Relaxed surfaces of Hf11N12 (P-1)

Miller indices refer to the conventional cell with roughly a = 6.4 Å, b = 7.1 Å, c = 7.1 Å, alpha = 95.7°, beta = 102.9°, gamma = 116.6°. A slab's termination, or an adsorbate's site, needn't be the most stable one. Unless it was free, the lattice is the bulk crystal's, which may come from another functional.

A (001) slab (22 Hf and 24 N atoms), relaxed in RPBE:
46
Lattice="6.4472 0 0 3.2276 6.4331 0 0 0 26.6042" pbc="T T F"
N 4.836 4.835 7.414
N 1.614 1.619 7.575
N 4.836 1.613 7.57
N 8.058 4.834 7.574
Hf 3.25 3.249 7.741
Hf 6.422 3.249 7.748
Hf 3.252 6.42 7.752
Hf 6.425 6.415 7.753
N 3.164 3.194 9.84
N 3.282 0.041 9.863
N 6.387 0.038 9.864
Hf 1.605 1.503 9.906
Hf 4.839 1.733 9.903
N 6.509 3.2 9.858
Hf 8.062 4.834 9.899
Hf 6.424 3.25 12.092
Hf 3.255 3.256 12.064
Hf 3.255 6.418 12.098
Hf 6.432 6.427 12.097
N 1.621 1.627 12.196
N 4.837 1.614 12.197
N 8.065 4.836 12.2
N 4.841 4.839 12.264
N 3.228 3.227 14.34
N 3.22 0.005 14.409
N 6.452 0.019 14.407
N 6.452 3.23 14.404
Hf 1.638 1.639 14.507
Hf 4.815 1.648 14.506
Hf 4.815 4.81 14.54
Hf 8.092 4.817 14.512
Hf 3.236 0.129 16.698
N 1.56 1.591 16.741
N 4.902 1.595 16.74
Hf 6.454 3.232 16.705
N 8.007 4.867 16.746
Hf 3.23 6.333 16.702
N 4.905 4.872 16.764
Hf 4.817 1.646 18.852
Hf 1.645 1.651 18.851
Hf 4.82 4.817 18.863
Hf 8.095 4.817 18.856
N 3.228 0.014 19.029
N 6.453 0.02 19.034
N 6.459 3.232 19.031
N 3.233 3.231 19.19

A (001) slab with CO added as an adsorbate (1 C, 22 Hf, 24 N and 1 O atoms), relaxed in RPBE with the first 31 atoms held:
48
Lattice="6.4472 0 0 -3.2197 6.4331 0 0 0 26.6042" pbc="T T F"
N -1.611 4.835 6.164
N 1.614 1.619 6.325
N 4.836 1.613 6.32
N 1.61 4.834 6.324
Hf -0.026 3.249 6.498
Hf 3.25 3.249 6.491
Hf -3.195 6.42 6.502
Hf -0.023 6.415 6.503
N 3.282 0.041 8.613
N 6.387 0.038 8.614
N 0.062 3.2 8.608
N 3.164 3.194 8.59
Hf 1.615 4.834 8.649
Hf 1.605 1.503 8.656
Hf 4.839 1.733 8.653
Hf -0.023 3.25 10.842
Hf 3.255 3.256 10.814
Hf -3.193 6.418 10.848
Hf -0.016 6.427 10.847
N 1.621 1.627 10.946
N 4.837 1.614 10.947
N -1.606 4.839 11.014
N 1.618 4.836 10.95
N 3.228 3.227 13.09
N 0.005 0.019 13.157
N 3.22 0.005 13.159
N 0.005 3.23 13.154
Hf 1.638 1.639 13.257
Hf 4.815 1.648 13.256
Hf -1.632 4.81 13.29
Hf 1.645 4.817 13.262
Hf 3.242 0.119 15.456
N 1.557 1.584 15.483
N 4.911 1.59 15.487
Hf 0.033 3.257 15.466
N -1.542 4.875 15.521
N 1.554 4.876 15.472
Hf 3.213 6.309 15.473
Hf 1.648 1.657 17.594
Hf 4.82 1.662 17.599
Hf -1.629 4.815 17.624
Hf 1.643 4.833 17.724
N 0.036 0.05 17.764
N 3.209 0.043 17.756
N -0.012 3.216 17.769
N 3.252 3.219 17.904
C 1.594 4.952 20.049
O 1.539 5.055 21.201

A (001) slab with CO added as an adsorbate (1 C, 22 Hf, 24 N and 1 O atoms), relaxed in RPBE with the first 31 atoms held:
48
Lattice="6.4472 0 0 -3.2197 6.4331 0 0 0 26.6042" pbc="T T F"
N -1.611 4.835 6.164
N 1.614 1.619 6.325
N 4.836 1.613 6.32
N 1.61 4.834 6.324
Hf -0.026 3.249 6.498
Hf 3.25 3.249 6.491
Hf -3.195 6.42 6.502
Hf -0.023 6.415 6.503
N 3.282 0.041 8.613
N 6.387 0.038 8.614
N 0.062 3.2 8.608
N 3.164 3.194 8.59
Hf 1.615 4.834 8.649
Hf 1.605 1.503 8.656
Hf 4.839 1.733 8.653
Hf -0.023 3.25 10.842
Hf 3.255 3.256 10.814
Hf -3.193 6.418 10.848
Hf -0.016 6.427 10.847
N 1.621 1.627 10.946
N 4.837 1.614 10.947
N -1.606 4.839 11.014
N 1.618 4.836 10.95
N 3.228 3.227 13.09
N 0.005 0.019 13.157
N 3.22 0.005 13.159
N 0.005 3.23 13.154
Hf 1.638 1.639 13.257
Hf 4.815 1.648 13.256
Hf -1.632 4.81 13.29
Hf 1.645 4.817 13.262
Hf 3.222 0.127 15.449
N 1.548 1.586 15.497
N 4.9 1.604 15.483
Hf 0.043 3.232 15.462
N -1.544 4.865 15.514
N 1.545 4.873 15.518
Hf 3.211 6.326 15.451
Hf 4.853 1.603 17.584
Hf -1.585 4.863 17.61
Hf 1.55 1.543 17.694
N -0.051 3.229 17.685
Hf 1.561 4.924 17.739
N -0.013 0.033 17.796
N 3.211 0.014 17.801
N 3.39 3.239 18.132
C 2.432 3.068 19.135
O 2.042 4.154 19.755
